Relaxed structures: amorphous Sb21Ag15Te56Se8

A learned potential made each cell by melting and quenching, and DFT then relaxed it at 0 K.

A cell of the glass, with its volume free (15 Ag, 21 Sb, 8 Se and 56 Te atoms), relaxed in r2SCAN+rVV10:
100
Lattice="14.6461 0 0 0 14.6461 0 0 0 14.6461" pbc="T T T"
Sb 6.175 10.423 0.122
Te 2.562 4.841 0.545
Te 7.685 13.319 0.625
Te 4.117 14.372 0.559
Te 14.269 5.981 0.825
Se 5.385 2.816 0.911
Te 2.691 11.962 0.878
Sb 1.575 2.212 1.25
Sb 6.205 6.105 1.354
Te 11.564 6.926 1.406
Te 7.839 2.599 1.694
Ag 3.049 7.672 1.676
Te 8.482 9.924 1.692
Se 13.691 2.609 1.753
Ag 11.054 4.212 1.766
Sb 13.562 12.004 1.947
Te 11.429 13.95 2.227
Te 4.546 10.399 2.501
Se 4.722 0.124 3.034
Te 1.183 9.312 2.975
Sb 7.478 14.632 3.067
Ag 3.021 5.2 3.247
Te 7.658 7.75 3.282
Te 0.811 13.722 3.345
Te 11.853 10.402 3.717
Te 10.545 2.491 3.846
Sb 13.069 1.048 3.86
Ag 5.663 12.445 3.92
Ag 11.329 6.151 4.001
Te 2.438 2.337 4.125
Ag 5.02 7.851 4.235
Sb 13.622 8.102 4.31
Te 7.71 4.796 4.62
Te 8.179 12.179 4.966
Ag 11.065 12.772 4.958
Te 5.06 5.168 5.271
Te 1.354 6.085 5.36
Te 0.137 3.071 5.544
Te 2.766 8.575 5.659
Te 3.588 11.969 5.735
Te 11.714 4.228 5.91
Te 10.167 7.973 5.929
Te 0.054 12.757 6.024
Te 5.625 0.854 6.296
Sb 2.511 14.443 6.646
Sb 7.819 9.713 6.731
Te 12.017 14.533 6.821
Ag 9.164 4.05 6.949
Ag 11.6 10.564 6.869
Te 13.94 9.094 6.95
Sb 7.464 13.577 7.419
Te 9.561 1.123 7.492
Te 5.271 11.365 7.874
Te 13.213 5.975 8.123
Ag 0.184 2.136 8.244
Se 9.398 11.162 8.226
Ag 1.46 6.007 8.259
Sb 10.195 6.516 8.33
Te 3.314 8.104 8.449
Sb 5.159 5.739 8.545
Te 7.103 3.419 8.666
Te 2.716 3.532 8.703
Te 13.637 12.283 8.778
Ag 4.771 1.316 8.906
Te 7.398 7.623 8.967
Te 2.938 13.643 9.304
Te 1.088 10.301 9.416
Te 12.949 3.662 9.788
Ag 10.649 2.056 9.908
Te 0.342 14.55 9.989
Ag 13.803 8.353 10.06
Te 11.087 8.788 10.118
Te 5.979 10.214 10.696
Te 8.735 3.922 10.882
Te 7.859 13.976 11.129
Te 11.848 14.617 11.225
Sb 10.099 12.106 11.291
Te 4.837 6.001 11.433
Sb 2.975 3.82 11.499
Te 0.786 6.587 11.476
Te 4.742 1.503 11.717
Te 5.498 12.671 11.916
Sb 8.044 6.728 12.047
Te 2.099 10.653 12.086
Te 10.948 7.137 12.348
Te 8.183 9.867 12.405
Sb 13.462 4.722 12.616
Sb 13.911 11.536 12.624
Te 0.313 2.249 12.848
Sb 6.613 3.207 13.068
Sb 8.63 1.196 13.848
Te 10.881 3.244 13.762
Sb 12.625 0.853 13.929
Te 11.022 11.837 13.95
Sb 1.087 8.087 13.955
Se 13.543 9.467 14.186
Se 0.171 13.397 14.2
Ag 10.388 9.076 14.383
Se 8.282 5.596 14.495
Se 5.083 7.867 14.472

A cell of the glass, with its volume free (15 Ag, 21 Sb, 8 Se and 56 Te atoms), relaxed in r2SCAN+rVV10:
100
Lattice="14.7039 0 0 0 14.7039 0 0 0 14.7039" pbc="T T T"
Te 5.353 2.368 0.039
Sb 10.493 10.839 0.008
Te 6.496 5.038 0.213
Sb 5.674 13.756 0.452
Te 9.536 4.063 0.614
Se 7.196 7.825 0.638
Sb 4.506 8.098 0.617
Te 12.431 14.304 0.583
Sb 14.173 2.543 0.729
Te 14.36 10.095 0.959
Te 2.018 3.831 1.262
Se 5.098 11.328 1.321
Te 1.324 12.463 1.394
Ag 9.955 14.436 1.687
Te 3.554 14.642 2.097
Se 13.242 6.046 2.291
Sb 1.191 6.414 2.526
Te 9.981 9.932 2.604
Te 4.528 6.112 2.701
Te 9.734 6.331 2.788
Te 7.645 13.623 2.927
Se 0.39 0.89 3.163
Ag 3.531 12.178 3.479
Sb 9.319 3.753 3.821
Sb 2.23 2.654 3.897
Te 6.078 3.179 3.855
Sb 10.436 12.341 3.943
Te 12.248 3.329 3.961
Sb 12.465 7.773 4.068
Te 6.758 9.839 4.084
Te 13.386 11.943 4.103
Te 0.511 8.877 4.154
Sb 6.96 7.049 4.648
Te 11.404 0.756 4.672
Se 0.967 4.846 4.726
Te 4.049 9.768 4.708
Sb 6.661 0.589 4.994
Sb 14.427 14.368 5.504
Te 2.111 12.78 5.946
Sb 1.382 7.118 6.348
Te 10.157 10.619 6.286
Te 9.184 1.038 6.389
Ag 6.095 4.25 6.49
Te 9.311 7.282 6.509
Ag 12.161 4.309 6.581
Te 4.864 6.841 6.617
Te 9.131 4.467 6.68
Te 13.162 6.947 6.813
Sb 12.974 10.806 6.808
Te 0.63 2.263 6.926
Te 6.186 12.448 6.859
Sb 3.18 1.004 7.087
Ag 4.282 10.217 7.483
Te 12.901 13.324 8.132
Ag 8.495 11.805 8.21
Te 1.653 9.426 8.295
Te 6.617 1.689 8.48
Te 4.196 3.379 8.511
Te 1.539 4.825 8.501
Te 12.513 2.297 8.592
Ag 5.932 8.152 8.729
Ag 0.981 12.398 8.705
Ag 13.188 5.042 9.089
Ag 8.692 7.394 9.235
Sb 5.543 13.753 9.298
Te 2.715 14.458 9.547
Te 9.753 13.961 9.572
Sb 12.065 9.245 9.741
Te 5.856 10.652 9.864
Te 6.649 5.668 9.953
Te 1.813 7.337 10.224
Te 9.338 9.947 10.158
Te 11.243 6.589 10.317
Te 10.468 3.017 10.464
Ag 13.906 13.346 10.859
Ag 4.459 6.998 11.045
Te 14.375 1.664 11.07
Sb 7.556 2.033 11.441
Te 0.177 4.546 11.354
Te 0.966 11.304 11.504
Te 7.737 13.852 11.573
Te 11.349 13.55 11.925
Se 5.034 2.358 12.201
Te 5.088 9.487 12.337
Te 13.271 9.593 12.291
Te 8.052 5.283 12.378
Ag 10.944 4.893 12.747
Sb 11.587 1.519 12.911
Sb 7.957 8.718 12.921
Se 4.042 13.429 12.96
Ag 0.837 13.398 13.34
Te 1.207 1.392 13.461
Te 3.897 5.931 13.575
Te 13.529 4.972 13.787
Ag 13.068 12.005 13.802
Te 10.91 8.2 13.856
Se 8.062 11.153 13.927
Te 8.899 1.461 14.133
Sb 3.189 11.279 14.094
Te 1.25 8.061 14.558

A cell of the glass, with its volume free (15 Ag, 21 Sb, 8 Se and 56 Te atoms), relaxed in r2SCAN+rVV10:
100
Lattice="14.661 0 0 0 14.661 0 0 0 14.661" pbc="T T T"
Te 3.226 13.847 0.307
Ag 13.519 5.746 0.373
Te 0.216 3.196 0.503
Te 11.455 8.838 0.645
Te 6.533 11.896 0.74
Te 8.011 1.889 1.049
Te 14.288 11.572 1.099
Te 14.095 14.369 1.355
Te 10.599 0.901 1.545
Sb 6.367 6.168 1.492
Se 7.595 8.525 1.566
Te 10.52 11.125 2.005
Ag 13.733 8.145 2.116
Te 3.618 10.269 2.272
Sb 3.441 2.365 2.438
Te 6.488 14.636 2.438
Te 2.87 5.118 2.559
Te 8.993 4.994 2.833
Te 12.825 5.57 3.025
Sb 9.678 7.755 3.014
Te 1.643 8.476 3.209
Ag 1.401 0.473 3.256
Te 9.689 13.829 3.812
Te 5.296 7.501 4.078
Te 3.023 12.977 4.083
Te 5.569 2.156 4.289
Ag 0.572 5.103 4.26
Sb 12.416 2.286 4.469
Te 12.397 13.994 4.502
Te 6.68 11.192 4.641
Ag 13.41 7.451 5
Te 12.401 10.038 5.03
Te 0.601 11.969 5.065
Te 0.466 2.321 5.151
Te 10.025 4.918 5.477
Te 7.832 8.13 5.464
Sb 4.408 5.326 5.663
Sb 1.43 9.145 5.998
Ag 8.982 11.946 6.084
Sb 9.281 1.813 6.243
Sb 6.528 13.509 6.174
Te 3.701 0.088 6.334
Te 4.099 10.16 6.292
Te 1.837 6.214 6.473
Te 10.19 9.576 6.74
Se 11.767 2.256 7.063
Ag 8.024 5.744 7.117
Te 12.442 6.009 7.286
Ag 12.065 14.115 7.279
Ag 13.132 11.355 7.407
Te 0.12 13.623 7.846
Te 9.402 14.015 7.896
Ag 0.488 2.526 7.983
Te 7.445 3.078 7.974
Te 5.51 6.421 8.002
Te 3.427 2.901 8.122
Te 2.999 13.107 8.53
Ag 5.23 9.235 8.597
Te 5.989 12.266 8.727
Ag 11.296 7.838 8.914
Te 14.381 5.053 9.04
Te 7.927 9.352 9.345
Sb 6.818 0.438 9.508
Te 8.91 6.715 9.812
Sb 0.484 9.378 9.833
Ag 11.131 0.703 9.879
Te 12.427 10.132 9.866
Te 13.958 0.76 9.983
Sb 3.491 5.1 9.975
Te 10.378 3.566 10.101
Sb 2.569 1.247 10.353
Te 3.728 8.541 10.931
Se 5.056 1.182 11.32
Sb 12.923 3.906 11.307
Se 5.501 4.433 11.5
Te 0.909 11.598 11.543
Se 1.845 3.533 11.595
Ag 10.684 8.365 11.621
Te 8.715 14.538 11.569
Sb 0.73 7.189 11.716
Se 4.726 12.214 11.734
Te 8.763 10.463 11.976
Sb 6.427 6.778 12.154
Sb 8.834 2.735 12.485
Te 12.64 6.502 12.517
Te 11.862 13.274 12.781
Se 1.847 14.502 12.888
Sb 13.19 10.832 13.019
Te 4.944 9.969 13.119
Sb 14.109 0.934 13.426
Sb 5.725 13.877 13.451
Te 8.481 5.629 13.785
Ag 8.913 8.421 13.836
Te 11.266 2.77 13.968
Sb 2.562 4.63 14.234
Se 4.736 7.211 14.245
Te 0.929 8.258 14.341
Sb 2.287 10.91 14.418
Te 9.411 12.341 14.36
Te 4.736 2.849 14.604

A cell of the glass, with its volume free (15 Ag, 21 Sb, 8 Se and 56 Te atoms), relaxed in r2SCAN+rVV10:
100
Lattice="14.6899 0 0 0 14.6899 0 0 0 14.6899" pbc="T T T"
Te 3.048 9.212 0.021
Sb 7.971 13.093 0.031
Te 8.257 6.429 0.348
Ag 10.324 1.06 0.656
Se 12.626 4.187 0.704
Te 14.491 12.367 0.716
Te 4.489 11.27 1.128
Se 5.833 3.295 1.279
Te 2.727 0.487 1.437
Ag 14.473 0.581 1.422
Sb 11.785 6.501 1.609
Te 10.457 12.935 1.59
Ag 8.45 2.911 1.969
Te 1.708 4.456 2.076
Sb 13.852 9.864 2.258
Sb 6.693 5.457 2.589
Te 4.246 7.016 2.634
Ag 1.382 7.116 2.768
Sb 2.385 12.231 2.807
Te 14.193 3.037 2.977
Sb 4.516 1.959 3.123
Te 6.235 14.385 3.089
Te 10.017 5.046 3.243
Te 10.472 1.408 3.369
Se 1.422 9.769 3.587
Te 8.405 11.655 3.611
Te 13.464 7.179 3.823
Sb 10.184 9.341 3.842
Te 14.269 14.083 4.035
Te 12.467 11.104 4.402
Ag 7.954 1.382 4.522
Te 7.39 7.943 4.544
Ag 11.678 3.446 4.799
Te 5.979 10.444 4.943
Te 4.225 13.189 4.943
Te 0.826 1.627 5.165
Sb 4.595 6.484 5.481
Te 6.793 3.643 5.626
Sb 11.442 14.061 5.586
Te 2.34 4.626 5.87
Se 3.192 8.471 6.334
Te 8.676 13.229 6.302
Te 12.808 5.238 6.573
Sb 0.891 7.22 6.557
Te 10.554 9.009 6.601
Te 9.107 4.842 6.706
Te 1.867 12.216 6.697
Se 11.459 1.727 6.796
Ag 0.168 14.308 7.328
Sb 8.152 7.511 7.375
Te 4.11 1.967 7.465
Ag 0.11 3.745 7.626
Te 6.094 10.328 7.839
Te 14.677 9.857 7.909
Ag 8.836 10.918 7.897
Te 12.527 12.771 7.93
Te 5.486 14.31 8.189
Te 8.119 0.387 8.532
Ag 2.856 4.443 8.637
Sb 6.402 3.349 8.721
Te 5.282 5.999 8.783
Ag 11.351 5.808 8.872
Te 0.615 1.592 9.226
Sb 12.522 2.177 9.227
Te 0.732 6.426 9.423
Sb 2.662 12.423 9.419
Te 13.013 8.121 9.473
Te 2.436 9.608 9.643
Te 11.433 14.28 9.965
Te 10.263 9.926 10.122
Te 9.437 3.941 10.156
Te 9.371 7.213 10.365
Te 5.605 9.752 10.883
Sb 0.254 13.271 10.925
Se 5.881 2.72 11.416
Sb 3.815 0.643 11.492
Te 2.505 4.165 11.454
Te 12.967 4.827 11.452
Sb 6.067 7.016 11.568
Se 13.656 11.068 11.622
Sb 7.795 0.869 11.693
Ag 1.493 8.102 11.822
Te 5.878 13.517 12.059
Te 9.245 12.619 12.241
Ag 3.307 10.53 12.273
Ag 8.742 9.863 12.532
Sb 10.618 4.021 12.794
Te 3.532 6.349 12.869
Te 11.855 7.805 12.934
Te 2.329 13.107 12.856
Te 11.643 1.324 12.995
Te 14.574 1.558 13.462
Sb 12.169 12.331 13.527
Ag 0.699 10.34 13.574
Te 2.968 2.192 13.791
Sb 0.046 4.526 13.779
Te 14.419 7.664 14.044
Te 6.857 8.59 14.034
Se 7.742 1.006 14.469
Te 11.01 9.955 14.627

A cell of the glass, with its volume free (15 Ag, 21 Sb, 8 Se and 56 Te atoms), relaxed in r2SCAN+rVV10:
100
Lattice="14.6671 0 0 0 14.6671 0 0 0 14.6671" pbc="T T T"
Ag 0.487 10.394 0.003
Te 7.239 10.69 0.091
Te 10.288 7.371 0.396
Ag 13.247 3.688 0.474
Ag 3.054 0.464 0.837
Te 3.476 3.352 1.245
Te 0.142 7.83 1.287
Sb 9.299 12.257 1.408
Te 10.503 3.991 1.484
Te 4.03 6.994 1.469
Sb 7.78 8.344 1.502
Te 3.656 12.007 1.529
Te 0.585 0.5 1.97
Ag 6.185 13.2 2.201
Te 7.468 0.97 2.336
Se 13.976 11.399 2.268
Te 11.238 1.485 2.594
Te 0.032 4.243 2.792
Te 10.409 9.284 2.958
Sb 12.438 5.93 3.32
Sb 5.24 2.555 3.359
Sb 4.71 9.91 3.354
Sb 1.318 12.568 3.482
Te 7.217 4.627 3.765
Ag 13.696 9.428 3.81
Te 11.775 12.977 3.84
Te 3.212 0.386 4.127
Te 6.797 11.598 4.429
Sb 9.17 1.764 4.571
Sb 13.392 2.46 4.614
Te 2.941 6.511 4.776
Te 9.683 7.191 4.758
Te 2.572 10.463 5.117
Te 3.172 3.738 5.193
Se 11.655 4.322 5.229
Se 13.872 7.322 5.217
Te 9.44 13.581 5.249
Ag 4.486 12.912 5.338
Te 5.334 7.584 5.663
Te 14.217 13.848 5.778
Te 11.407 10.3 5.886
Sb 6.169 4.588 6.421
Ag 3.92 0.907 6.725
Sb 11.715 7.585 6.725
Te 6.59 1.655 7.027
Te 0.3 3.63 7.133
Te 11.025 1.655 7.328
Te 7.939 9.873 7.329
Se 8.454 5.338 7.512
Te 0.266 10.524 7.714
Ag 12.033 13.838 7.825
Ag 9.093 14.438 7.945
Sb 2.152 6.146 8.011
Te 4.593 12.782 8.135
Sb 1.214 13.419 8.125
Te 3.329 8.873 8.364
Te 12.264 11.174 8.412
Te 1.966 1.737 8.526
Te 7.359 12.494 8.913
Sb 6.13 8.39 9.112
Sb 9.442 3.379 9.291
Te 9.321 8.363 9.302
Se 11.563 4.928 9.388
Ag 6.558 5.696 9.431
Sb 13.015 2.731 9.464
Se 0.142 6.941 9.494
Te 4.029 4.693 9.658
Sb 6.163 1.957 9.888
Te 13.94 13.832 10.159
Te 3.997 0.022 10.342
Sb 1.165 9.239 10.261
Se 7.877 0.091 10.428
Te 10.111 12.301 10.622
Te 0.566 3.394 11.28
Te 10.993 1.759 11.483
Te 12.595 9.078 11.491
Te 6.283 9.857 11.47
Te 7.89 4.854 11.731
Sb 9.774 9.772 11.854
Ag 5.835 7.141 12.012
Ag 14.001 11.331 12.002
Te 3.537 11.479 12.037
Ag 0.486 0.721 12.208
Te 2.85 7.436 12.273
Te 10.181 6.289 12.354
Se 3.102 1.363 12.664
Te 13.773 5.179 12.866
Sb 11.609 13.504 12.866
Sb 4.357 3.631 13.204
Te 1.242 12.789 13.251
Te 6.719 2.112 13.409
Ag 10.986 3.638 13.431
Ag 12.972 8.371 14.062
Te 3.207 9.593 14.168
Te 9.324 14.453 14.219
Sb 1.505 5.918 14.326
Te 5.432 14.388 14.364
Te 13.528 0.883 14.493
Te 11.367 11.099 14.526
Te 6.248 6.316 14.623

A cell of the glass, with its volume free (15 Ag, 21 Sb, 8 Se and 56 Te atoms), relaxed in r2SCAN+rVV10:
100
Lattice="14.6729 0 0 0 14.6729 0 0 0 14.6729" pbc="T T T"
Te 2.702 1.487 0.134
Sb 2.113 4.46 0.06
Te 1.203 7.523 0.088
Te 11.584 1.148 0.186
Sb 6.261 12.609 0.245
Sb 7.412 6.017 0.456
Ag 2.259 12.429 0.845
Te 12.884 7.102 0.896
Se 3.861 10.319 1.012
Ag 13.193 3.291 1.154
Sb 9.267 2.676 1.33
Te 9.063 9.726 1.314
Te 0.708 14.635 1.324
Sb 12.336 10.177 1.73
Sb 5.191 1.421 1.83
Se 10.523 6.481 1.832
Te 8.482 12.477 2.138
Se 4.662 13.555 2.189
Se 0.301 10.74 2.286
Se 7.264 4.302 2.528
Te 5.899 7.775 2.518
Te 0.847 4.316 2.605
Sb 1.715 8.646 2.712
Te 3.718 5.845 2.802
Te 12.158 12.883 2.904
Te 8.138 0.698 3.137
Te 11.257 3.993 3.061
Te 14.117 7.069 3.912
Sb 8.115 6.628 3.953
Ag 6.351 12.842 4.117
Sb 0.682 1.672 4.217
Te 12.074 8.986 4.343
Te 12.119 1.413 4.396
Te 3.645 1.519 4.542
Ag 10.192 11.991 4.722
Te 8.698 9.555 4.853
Sb 4.668 4.163 4.977
Te 5.586 10.269 5.003
Sb 13.61 11.713 5.181
Te 3.11 11.61 5.691
Te 7.521 2.552 5.893
Sb 9.46 0.423 6.071
Te 0.566 14.026 6.112
Te 10.617 5.639 6.276
Sb 4.224 7.575 6.389
Se 0.443 3.017 6.545
Te 6.784 6.287 6.462
Te 7.356 13.166 6.607
Se 2.924 5.178 6.661
Sb 13.236 1.277 7.111
Te 0.746 9.704 7.146
Te 11.654 12.469 7.143
Sb 13.346 5.812 7.159
Ag 8.92 8.097 7.279
Ag 9.285 10.943 7.312
Ag 6.554 10.125 7.728
Sb 5.206 14.602 7.902
Te 12.881 8.491 8.041
Te 4.05 11.911 8.374
Te 6.646 2.862 8.528
Te 10.185 1.254 8.714
Ag 4.106 3.933 8.66
Sb 9.833 4.543 9.014
Te 4.736 8.165 9.086
Ag 0.188 11.514 9.194
Se 3.127 1.441 9.521
Te 12.632 4.25 9.513
Ag 2.218 9.435 9.606
Ag 2.207 13.537 9.633
Te 1.062 6.676 9.712
Te 10.037 7.34 9.748
Ag 7.459 8.387 9.823
Te 14.245 14.195 9.795
Te 8.377 11.099 9.987
Sb 6.759 14.258 10.314
Ag 14.056 8.709 10.683
Te 12.549 10.996 10.847
Te 2.807 4.925 11.044
Te 10.364 14.065 11.109
Te 1.182 2.613 11.176
Te 5.599 11.827 11.231
Te 6.094 5.822 11.422
Ag 13.554 6.066 11.506
Te 4.769 1.176 11.655
Te 9.22 3.234 11.765
Sb 11.718 1.706 12.04
Te 1.809 10.618 12.142
Te 3.23 13.134 12.394
Ag 9.595 7.595 12.574
Te 14.389 14.402 12.576
Te 6.84 8.176 12.748
Te 12.292 8.066 12.909
Te 9.061 10.572 13.164
Te 14.304 4.05 13.343
Sb 13.281 11.852 13.395
Sb 3.539 8.875 13.619
Te 5.784 4.219 13.765
Te 10.012 4.964 13.802
Te 10.602 12.959 13.847
Te 6.881 0.57 14.04
